Relaxed crystal structures

NbNi3 (I4/mmm), relaxed in r2SCAN:
{"group": "I4/mmm", "cell": {"a": 3.606, "c": 7.416}, "sites": [["Nb", "2a", 0, 0, 0], ["Ni", "2b", 0, 0, 0.5], ["Ni", "4d", 0, 0.5, 0.25]]}

Co2NbSi (I4/mmm), no spin, relaxed in r2SCAN:
{"group": "I4/mmm", "cell": {"a": 3.789, "c": 6.837}, "sites": [["Nb", "2a", 0, 0, 0], ["Si", "2b", 0, 0, 0.5], ["Co", "4d", 0, 0.5, 0.25]]}

NbTc2Si (Fm-3m), relaxed in r2SCAN:
{"group": "Fm-3m", "cell": {"a": 6.138}, "sites": [["Nb", "4a", 0, 0, 0], ["Tc", "8c", 0.25, 0.25, 0.25], ["Si", "4b", 0.5, 0.5, 0.5]]}

ScNbAl2 (I4/mmm), relaxed in r2SCAN:
{"group": "I4/mmm", "cell": {"a": 4.114, "c": 8.325}, "sites": [["Nb", "2a", 0, 0, 0], ["Sc", "2b", 0, 0, 0.5], ["Al", "4d", 0, 0.5, 0.25]]}

TiNbGa2 (I4/mmm), relaxed in r2SCAN:
{"group": "I4/mmm", "cell": {"a": 3.958, "c": 8.088}, "sites": [["Nb", "2a", 0, 0, 0], ["Ti", "2b", 0, 0, 0.5], ["Ga", "4d", 0, 0.5, 0.25]]}
